Relaxed point defects in Zr5Y2N8 (C2/m)

Each is one defect in a periodic cell, named by the atoms that it adds and removes. Nearby atoms may have rearranged, and its site needn't be the most stable one. Unless it was free, the lattice is the bulk crystal's, which may come from another functional.

One interstitial He atom (HeN8Y2Zr5), relaxed in r2SCAN with the lattice free:
16
Lattice="-1.9102 3.2788 -5.3266 3.8203 0 10.6531 7.6844 0 5.3109" pbc="T T T"
N 0.819 1.619 -1.258
Y 2.844 1.703 0.035
N 4.868 1.787 1.328
N 1.688 0.064 1.378
He 3.799 0.064 2.698
Zr 6.686 1.703 2.69
N 5.909 0.064 4.018
N 2.729 1.787 4.068
Zr 7.641 0.064 5.354
Y 4.754 1.703 5.361
N 6.778 1.619 6.654
N 3.744 0.064 6.754
Zr 5.709 0.064 8.025
Zr 8.596 1.703 8.017
N 7.673 0.064 9.296
Zr 9.551 0.064 10.68
